Relaxed structures: P3221 SiO2(10-10) on Cmc21 Zn2PN3(100)

1 cell of SiO2(10-10) on 1 of Zn2PN3(100), with [1-210] along [001]; the film is strained by +1.0% and +0.9% in the plane and −0.5% along its normal. The learned potential PET-MAD placed the film on the substrate, for up to three pairs of terminations. DFT then relaxed up to 6 Å on each side of the interface, with the rest of the substrate held and the rest of the film rigid, and the same atoms of each slab alone.

The interface (24 N, 30 O, 8 P, 15 Si and 16 Zn atoms), relaxed in r2SCAN+rVV10:
93
Lattice="4.9199 0 0 0 5.4378 0 0 0 51.84" pbc="T T F"
N 1.987 1.644 6.638
N 4.447 3.795 6.638
Zn 0.092 1.952 6.724
Zn 2.554 3.486 6.726
N 4.109 0.652 8.007
P 2.394 0.882 7.988
P 4.854 4.558 7.989
N 1.65 4.788 8.009
N 1.997 1.648 9.366
N 4.457 3.79 9.366
Zn 0.005 1.855 9.59
Zn 2.465 3.583 9.589
Zn 2.457 0.866 11.139
Zn 4.915 4.571 11.139
N 4.45 1.066 11.343
N 1.99 4.371 11.343
P 4.857 1.851 12.687
N 1.639 2.075 12.687
N 4.099 3.363 12.687
P 2.397 3.587 12.687
N 4.45 1.066 14.031
N 1.99 4.371 14.031
Zn 2.459 0.866 14.221
Zn 4.919 4.572 14.221
Zn 4.919 1.853 15.807
Zn 2.459 3.584 15.807
N 1.99 1.653 15.998
N 4.45 3.785 15.998
N 4.099 0.644 17.341
P 2.397 0.868 17.341
P 4.857 4.57 17.341
N 1.639 4.794 17.341
N 2 1.658 18.689
N 4.437 3.785 18.688
Zn 0.013 1.868 18.804
Zn 2.45 3.589 18.939
Zn 2.469 0.819 20.45
N 4.47 1.032 20.489
Zn 4.894 4.524 20.485
N 1.957 4.351 20.818
P 4.797 1.71 21.916
N 1.595 1.979 21.991
N 4.094 3.245 21.988
P 2.427 3.445 22.065
N 4.248 0.791 23.072
Zn 0.152 4.579 23.523
Zn 2.424 0.883 23.563
N 2.106 4.117 23.575
O 1.121 0.96 24.927
O 4.257 3.113 24.985
Si 2.792 3.872 25.173
Si 0.493 2.14 25.752
O 3.21 5.245 25.936
O 1.715 3.159 26.127
O 4.712 1.583 27.1
Si 3.786 0.282 27.377
O 4.582 4.432 27.938
O 2.682 0.776 28.458
O 1.639 3.127 29.105
Si 0.171 3.752 29.312
Si 2.628 1.95 29.594
O 4.096 2.583 29.821
O 0.221 4.949 30.393
O 2.092 1.324 30.98
Si 1.157 0.132 31.55
O 2.092 4.379 32.12
O 0.22 0.755 32.705
O 4.096 3.121 33.279
Si 2.629 3.753 33.507
Si 0.168 1.95 33.795
O 1.636 2.583 34.022
O 2.681 4.949 34.594
O 4.552 1.324 35.181
Si 3.617 0.132 35.751
O 4.552 4.379 36.321
O 2.68 0.755 36.906
O 1.636 3.121 37.48
Si 0.169 3.753 37.708
Si 2.628 1.95 37.995
O 4.096 2.583 38.223
O 0.221 4.949 38.795
O 2.092 1.323 39.384
Si 1.159 0.131 39.949
O 2.085 4.383 40.538
O 0.227 0.736 41.118
O 4.053 3.074 41.667
Si 2.603 3.734 41.917
Si 0.141 1.933 42.203
O 1.582 2.605 42.445
O 2.755 4.922 43.019
O 4.53 1.29 43.588
Si 3.919 5.324 44.068
O 4.413 4.486 45.22

The strained slab of P3221 SiO2(10-10) alone (30 O and 15 Si atoms), relaxed in r2SCAN+rVV10:
45
Lattice="4.9199 0 0 0 5.4378 0 0 0 34.56" pbc="T T F"
O 0.339 0.511 6.882
O 3.522 2.726 7.146
Si 4.806 1.743 7.669
Si 2.407 3.554 7.861
O 0.979 2.973 7.969
O 2.684 4.809 8.758
O 4.309 1.425 9.234
Si 3.605 0.138 9.873
O 4.584 4.428 10.45
O 2.648 0.708 11.05
O 1.626 3.095 11.583
Si 0.163 3.743 11.821
Si 2.622 1.933 12.116
O 4.09 2.565 12.344
O 0.215 4.932 12.916
O 2.086 1.306 13.503
Si 1.151 0.115 14.073
O 2.086 4.361 14.643
O 0.214 0.738 15.228
O 4.09 3.103 15.802
Si 2.623 3.735 16.03
Si 0.162 1.933 16.317
O 1.63 2.565 16.545
O 2.675 4.932 17.117
O 4.546 1.306 17.704
Si 3.611 0.115 18.273
O 4.546 4.361 18.844
O 2.674 0.738 19.429
O 1.63 3.103 20.002
Si 0.163 3.735 20.23
Si 2.622 1.933 20.518
O 4.09 2.565 20.746
O 0.215 4.932 21.317
O 2.086 1.306 21.906
Si 1.153 0.114 22.472
O 2.079 4.365 23.061
O 0.22 0.719 23.641
O 4.047 3.057 24.189
Si 2.597 3.717 24.44
Si 0.134 1.916 24.726
O 1.576 2.588 24.968
O 2.749 4.905 25.542
O 4.524 1.273 26.111
Si 3.913 5.306 26.591
O 4.407 4.469 27.743

The interface (24 N, 30 O, 8 P, 15 Si and 16 Zn atoms), relaxed in r2SCAN+rVV10:
93
Lattice="4.9199 0 0 0 5.4378 0 0 0 51.2" pbc="T T F"
N 1.987 1.644 6.636
N 4.447 3.795 6.637
Zn 0.092 1.952 6.723
Zn 2.554 3.486 6.725
N 4.109 0.652 8.006
P 2.394 0.882 7.987
P 4.854 4.558 7.988
N 1.65 4.788 8.007
N 1.997 1.648 9.365
N 4.457 3.79 9.364
Zn 0.005 1.855 9.588
Zn 2.465 3.583 9.588
Zn 2.457 0.866 11.138
Zn 4.915 4.571 11.138
N 4.45 1.066 11.342
N 1.99 4.371 11.342
P 4.857 1.851 12.686
N 1.639 2.075 12.686
N 4.099 3.363 12.686
P 2.397 3.587 12.686
N 4.45 1.066 14.03
N 1.99 4.371 14.03
Zn 2.459 0.866 14.22
Zn 4.919 4.572 14.22
Zn 4.919 1.853 15.806
Zn 2.459 3.584 15.806
N 1.99 1.653 15.996
N 4.45 3.785 15.996
N 4.099 0.644 17.34
P 2.397 0.868 17.34
P 4.857 4.57 17.34
N 1.639 4.794 17.34
N 1.991 1.655 18.686
N 4.443 3.788 18.689
Zn 0.001 1.861 18.848
Zn 2.454 3.586 18.893
Zn 2.471 0.835 20.439
Zn 4.895 4.558 20.481
N 4.458 1.061 20.582
N 1.963 4.351 20.712
P 4.845 1.778 21.983
N 1.654 1.992 21.993
N 4.087 3.321 21.998
P 2.402 3.49 21.992
N 4.467 0.993 23.285
N 1.923 4.202 23.417
Zn 2.543 0.814 23.514
Zn 4.88 4.561 23.589
Si 2.462 3.704 25.018
O 3.849 4.402 25.196
O 2.607 2.052 25.311
O 1.299 4.223 25.999
O 4.854 1.064 26.588
Si 3.346 1.606 26.755
Si 0.937 5.335 27.11
O 2.366 0.563 27.485
O 3.377 2.935 27.678
O 0.331 4.65 28.432
Si 4.26 3.472 28.918
O 0.219 2.235 29.482
O 3.283 4.056 30.063
O 2.238 0.983 30.637
Si 0.771 1.615 30.865
Si 3.23 5.251 31.153
O 4.698 0.445 31.38
O 0.823 2.812 31.952
O 2.695 4.624 32.539
Si 1.76 3.432 33.109
O 2.694 2.241 33.68
O 0.823 4.056 34.264
O 4.698 0.983 34.838
Si 3.231 1.615 35.066
Si 0.77 5.251 35.354
O 2.238 0.445 35.581
O 3.283 2.812 36.153
O 0.235 4.624 36.74
Si 4.22 3.432 37.31
O 0.234 2.241 37.88
O 3.283 4.056 38.465
O 2.238 0.983 39.039
Si 0.771 1.615 39.267
Si 3.232 5.244 39.556
O 4.693 0.456 39.803
O 0.802 2.834 40.339
O 2.736 4.561 40.931
Si 1.751 3.422 41.51
O 2.456 2.157 42.187
O 0.819 4.197 42.612
O 4.012 0.559 43.428
Si 0.538 0.01 43.514
Si 2.942 1.81 43.746
O 1.642 0.831 44.258
O 3.423 3 44.576

The strained slab of P3221 SiO2(10-10) alone (30 O and 15 Si atoms), relaxed in r2SCAN+rVV10:
45
Lattice="4.9199 0 0 0 5.4378 0 0 0 34.56" pbc="T T F"
O 2.879 4.805 7.293
Si 2.176 3.768 8.136
O 2.663 2.275 8.459
O 0.889 4.066 9.07
O 4.657 0.973 9.63
Si 3.202 1.619 9.835
Si 0.743 5.274 10.151
O 2.199 0.487 10.4
O 3.283 2.835 10.914
O 0.222 4.629 11.534
Si 4.209 3.433 12.094
O 0.217 2.237 12.667
O 3.272 4.053 13.253
O 2.228 0.981 13.826
Si 0.76 1.612 14.055
Si 3.22 5.248 14.342
O 4.688 0.442 14.57
O 0.813 2.809 15.142
O 2.684 4.621 15.729
Si 1.749 3.43 16.298
O 2.684 2.238 16.869
O 0.812 4.053 17.454
O 4.688 0.981 18.027
Si 3.22 1.612 18.255
Si 0.76 5.248 18.543
O 2.228 0.442 18.771
O 3.273 2.809 19.342
O 0.224 4.621 19.93
Si 4.209 3.43 20.499
O 0.224 2.238 21.07
O 3.272 4.053 21.655
O 2.228 0.981 22.228
Si 0.76 1.612 22.456
Si 3.222 5.241 22.746
O 4.683 0.453 22.992
O 0.792 2.832 23.529
O 2.725 4.559 24.12
Si 1.74 3.42 24.699
O 2.446 2.154 25.376
O 0.808 4.194 25.801
O 4.002 0.556 26.617
Si 0.527 0.008 26.704
Si 2.932 1.807 26.935
O 1.631 0.828 27.448
O 3.413 2.997 27.766
